Relaxed structures: P6/mmm LaCu2(10-11) on P213 FeSi(100)

4 cells of LaCu2(10-11) on 5 of FeSi(100), with [1-210] along [010]; the film is strained by +2.9% and +2.7% in the plane and −3.5% along its normal. The learned potential PET-MAD placed the film on the substrate, for up to three pairs of terminations. DFT then relaxed up to 6 Å on each side of the interface, with the rest of the substrate held and the rest of the film rigid, and the same atoms of each slab alone.

The interface (40 Cu, 110 Fe, 20 La and 110 Si atoms), relaxed in r2SCAN+rVV10:
280
Lattice="4.3987 0 0 0 21.9933 0 0 0 50.4" pbc="T T F"
Si 3.885 1.784 7.617
Si 3.885 6.183 7.617
Si 3.885 10.582 7.617
Si 3.885 14.98 7.617
Si 3.885 19.379 7.617
Fe 1.69 2.608 7.651
Fe 1.69 7.007 7.651
Fe 1.69 11.405 7.651
Fe 1.69 15.804 7.651
Fe 1.69 20.203 7.651
Si 1.798 0.404 8.283
Si 1.798 4.802 8.283
Si 1.798 9.201 8.283
Si 1.798 13.6 8.283
Si 1.798 17.998 8.283
Fe 3.938 3.939 8.494
Fe 3.938 8.338 8.494
Fe 3.938 12.737 8.494
Fe 3.938 17.135 8.494
Fe 3.938 21.534 8.494
Fe 0.479 1.694 9.724
Fe 0.479 6.093 9.724
Fe 0.479 10.491 9.724
Fe 0.479 14.89 9.724
Fe 0.479 19.289 9.724
Si 2.604 2.604 9.761
Si 2.604 7.003 9.761
Si 2.604 11.401 9.761
Si 2.604 15.8 9.761
Si 2.604 20.199 9.761
Si 0.401 3.992 10.587
Si 0.401 8.391 10.587
Si 0.401 12.789 10.587
Si 0.401 17.188 10.587
Si 0.401 21.587 10.587
Fe 2.691 0.493 10.68
Fe 2.691 4.891 10.68
Fe 2.691 9.29 10.68
Fe 2.691 13.689 10.68
Fe 2.691 18.087 10.68
Fe 1.706 2.692 11.878
Fe 1.706 7.09 11.878
Fe 1.706 11.489 11.878
Fe 1.706 15.888 11.878
Fe 1.706 20.287 11.878
Si 3.991 1.797 11.975
Si 3.991 6.195 11.975
Si 3.991 10.594 11.975
Si 3.991 14.993 11.975
Si 3.991 19.391 11.975
Si 1.798 0.401 12.771
Si 1.798 4.8 12.771
Si 1.798 9.199 12.771
Si 1.798 13.597 12.771
Si 1.798 17.996 12.771
Fe 3.902 3.902 12.866
Fe 3.902 8.301 12.866
Fe 3.902 12.699 12.866
Fe 3.902 17.098 12.866
Fe 3.902 21.497 12.866
Fe 0.497 1.703 14.072
Fe 0.497 6.101 14.072
Fe 0.497 10.5 14.072
Fe 0.497 14.899 14.072
Fe 0.497 19.297 14.072
Si 2.601 2.601 14.167
Si 2.601 6.999 14.167
Si 2.601 11.398 14.167
Si 2.601 15.797 14.167
Si 2.601 20.195 14.167
Si 0.401 3.997 14.97
Si 0.401 8.396 14.97
Si 0.401 12.795 14.97
Si 0.401 17.193 14.97
Si 0.401 21.592 14.97
Fe 2.696 0.497 15.065
Fe 2.696 4.895 15.065
Fe 2.696 9.294 15.065
Fe 2.696 13.693 15.065
Fe 2.696 18.091 15.065
Fe 1.703 2.696 16.271
Fe 1.703 7.095 16.271
Fe 1.703 11.493 16.271
Fe 1.703 15.892 16.271
Fe 1.703 20.291 16.271
Si 3.997 1.798 16.367
Si 3.997 6.197 16.367
Si 3.997 10.595 16.367
Si 3.997 14.994 16.367
Si 3.997 19.393 16.367
Si 1.798 0.401 17.169
Si 1.798 4.8 17.169
Si 1.798 9.199 17.169
Si 1.798 13.597 17.169
Si 1.798 17.996 17.169
Fe 3.902 3.902 17.265
Fe 3.902 8.301 17.265
Fe 3.902 12.699 17.265
Fe 3.902 17.098 17.265
Fe 3.902 21.497 17.265
Fe 0.497 1.703 18.471
Fe 0.497 6.101 18.471
Fe 0.497 10.5 18.471
Fe 0.497 14.899 18.471
Fe 0.497 19.297 18.471
Si 2.601 2.601 18.566
Si 2.601 6.999 18.566
Si 2.601 11.398 18.566
Si 2.601 15.797 18.566
Si 2.601 20.195 18.566
Si 0.401 3.997 19.369
Si 0.401 8.396 19.369
Si 0.401 12.795 19.369
Si 0.401 17.193 19.369
Si 0.401 21.592 19.369
Fe 2.696 0.497 19.464
Fe 2.696 4.895 19.464
Fe 2.696 9.294 19.464
Fe 2.696 13.693 19.464
Fe 2.696 18.091 19.464
Fe 1.703 2.696 20.67
Fe 1.703 7.095 20.67
Fe 1.703 11.493 20.67
Fe 1.703 15.892 20.67
Fe 1.703 20.291 20.67
Si 3.997 1.798 20.765
Si 3.997 6.197 20.765
Si 3.997 10.595 20.765
Si 3.997 14.994 20.765
Si 3.997 19.393 20.765
Si 1.798 0.401 21.568
Si 1.798 4.8 21.568
Si 1.798 9.199 21.568
Si 1.798 13.597 21.568
Si 1.798 17.996 21.568
Fe 3.902 3.902 21.663
Fe 3.902 8.301 21.663
Fe 3.902 12.699 21.663
Fe 3.902 17.098 21.663
Fe 3.902 21.497 21.663
Fe 0.497 1.703 22.869
Fe 0.497 6.101 22.869
Fe 0.497 10.5 22.869
Fe 0.497 14.899 22.869
Fe 0.497 19.297 22.869
Si 2.601 2.601 22.965
Si 2.601 6.999 22.965
Si 2.601 11.398 22.965
Si 2.601 15.797 22.965
Si 2.601 20.195 22.965
Si 0.401 3.997 23.767
Si 0.401 8.396 23.767
Si 0.401 12.795 23.767
Si 0.401 17.193 23.767
Si 0.401 21.592 23.767
Fe 2.696 0.497 23.863
Fe 2.696 4.895 23.863
Fe 2.696 9.294 23.863
Fe 2.696 13.693 23.863
Fe 2.696 18.091 23.863
Fe 1.703 2.696 25.069
Fe 1.703 7.095 25.069
Fe 1.703 11.493 25.069
Fe 1.703 15.892 25.069
Fe 1.703 20.291 25.069
Si 3.997 1.798 25.164
Si 3.997 6.197 25.164
Si 3.997 10.595 25.164
Si 3.997 14.994 25.164
Si 3.997 19.393 25.164
Si 1.798 0.4 25.974
Si 1.804 4.801 25.975
Si 1.8 9.194 25.966
Fe 3.901 12.7 26.04
Si 1.787 13.597 25.961
Si 1.792 17.994 25.968
Fe 3.908 3.901 26.063
Fe 3.91 8.296 26.051
Fe 3.9 17.096 26.055
Fe 3.906 21.495 26.06
Fe 0.498 1.7 27.275
Fe 0.513 6.103 27.269
Fe 0.5 10.497 27.251
Si 2.608 11.409 27.342
Fe 0.479 14.896 27.252
Fe 0.494 19.291 27.262
Si 2.61 2.61 27.382
Si 2.622 7.006 27.375
Si 2.586 15.807 27.354
Si 2.606 20.19 27.353
Fe 2.701 0.498 28.227
Si 0.433 3.984 28.169
Si 0.416 8.39 28.173
Fe 2.717 9.319 28.206
Si 0.365 12.778 28.157
Fe 2.655 13.692 28.205
Si 0.407 17.18 28.18
Fe 2.688 18.081 28.234
Si 0.413 21.572 28.188
Fe 2.726 4.903 28.266
Fe 1.713 11.459 29.412
Fe 1.714 20.207 29.442
Fe 1.72 2.659 29.496
Fe 1.737 7.085 29.463
Si 3.982 14.969 29.545
Fe 1.717 15.808 29.459
Si 3.98 1.766 29.643
Si 4.043 6.188 29.675
Si 4.019 10.56 29.681
Si 3.962 19.343 29.655
Si 1.76 9.294 30.248
Si 1.784 0.353 30.309
Si 1.71 4.867 30.323
Si 1.555 13.602 30.275
Si 1.686 17.948 30.314
Fe 3.962 3.937 30.404
Fe 3.897 8.369 30.431
Fe 3.764 12.751 30.364
Fe 3.898 17.093 30.385
Fe 3.899 21.502 30.437
Cu 0.55 1.451 31.838
Cu 2.864 6.394 31.77
Cu 0.994 11.847 31.896
Cu 3.084 10.68 31.95
Cu 3.144 17.989 32.339
Cu 0.62 5.414 32.445
La 0.964 20.1 32.378
La 3.344 14.528 32.469
Cu 0.977 16.825 32.466
Cu 2.932 0.247 32.626
La 2.747 3.258 32.616
La 0.741 8.467 32.78
Cu 2.941 9.67 34.535
Cu 0.96 15.176 34.536
Cu 3.033 20.542 34.519
Cu 0.676 4.123 34.617
La 0.771 11.869 34.878
La 0.692 0.873 34.988
La 2.909 6.313 35.013
La 3.116 17.34 35.048
Cu 0.831 19.705 35.448
Cu 3.086 14.192 35.461
Cu 2.917 3.257 35.55
Cu 0.75 8.794 35.582
Cu 2.99 1.391 37.145
Cu 0.791 6.89 37.145
Cu 2.99 12.388 37.145
Cu 0.791 17.886 37.145
La 0.79 3.706 37.575
La 2.989 9.204 37.575
La 0.79 14.703 37.575
La 2.989 20.201 37.575
Cu 0.79 0.528 38.002
Cu 2.99 6.027 38.002
Cu 0.79 11.525 38.002
Cu 2.99 17.023 38.002
Cu 2.993 4.25 39.738
Cu 0.794 9.748 39.738
Cu 2.993 15.246 39.738
Cu 0.794 20.744 39.738
La 2.991 1.06 40.075
La 0.792 6.558 40.075
La 2.991 12.056 40.075
La 0.792 17.555 40.075
Cu 0.793 3.393 40.639
Cu 2.992 8.891 40.639
Cu 0.793 14.389 40.639
Cu 2.992 19.887 40.639
Cu 0.786 1.461 42.26
Cu 2.986 6.959 42.26
Cu 0.786 12.458 42.26
Cu 2.986 17.956 42.26
La 2.984 3.784 42.643
La 0.785 9.282 42.643
La 2.984 14.78 42.643
La 0.785 20.279 42.643
Cu 2.985 0.545 42.883
Cu 0.786 6.044 42.883
Cu 2.985 11.542 42.883
Cu 0.786 17.04 42.883

The strained slab of P6/mmm LaCu2(10-11) alone (40 Cu and 20 La atoms), relaxed in r2SCAN+rVV10:
60
Lattice="4.3987 0 0 0 21.9933 0 0 0 24" pbc="T T F"
Cu 3.039 6.608 6.649
Cu 0.84 1.11 6.65
Cu 0.839 12.108 6.65
Cu 3.039 17.606 6.65
La 3.039 3.369 6.982
La 0.84 8.868 6.982
La 3.038 14.366 6.981
La 0.841 19.863 6.982
Cu 3.039 0.224 7.264
Cu 0.84 5.722 7.263
Cu 3.038 11.221 7.264
Cu 0.84 16.719 7.264
Cu 0.839 3.897 8.952
Cu 3.039 9.395 8.952
Cu 0.839 14.892 8.951
Cu 3.039 20.39 8.951
La 0.84 0.754 9.461
La 3.039 6.253 9.46
La 0.839 11.751 9.46
La 3.039 17.248 9.461
Cu 3.038 3.075 9.872
Cu 0.84 8.573 9.872
Cu 3.038 14.071 9.871
Cu 0.84 19.569 9.872
Cu 3.039 1.283 11.575
Cu 0.84 6.781 11.575
Cu 3.039 12.279 11.575
Cu 0.84 17.777 11.575
La 0.839 3.597 12.006
La 3.038 9.096 12.006
La 0.839 14.594 12.006
La 3.038 20.092 12.006
Cu 0.84 0.419 12.433
Cu 3.039 5.918 12.433
Cu 0.84 11.416 12.433
Cu 3.039 16.914 12.433
Cu 3.043 4.141 14.168
Cu 0.843 9.639 14.168
Cu 3.043 15.137 14.168
Cu 0.843 20.636 14.168
La 3.04 0.951 14.505
La 0.841 6.449 14.505
La 3.04 11.948 14.505
La 0.841 17.446 14.505
Cu 0.842 3.284 15.07
Cu 3.041 8.782 15.07
Cu 0.842 14.28 15.07
Cu 3.041 19.779 15.07
Cu 0.836 1.352 16.691
Cu 3.035 6.85 16.691
Cu 0.836 12.349 16.691
Cu 3.035 17.847 16.691
La 3.033 3.675 17.074
La 0.834 9.173 17.074
La 3.033 14.672 17.074
La 0.834 20.17 17.074
Cu 3.034 0.437 17.314
Cu 0.835 5.935 17.314
Cu 3.034 11.433 17.314
Cu 0.835 16.932 17.314
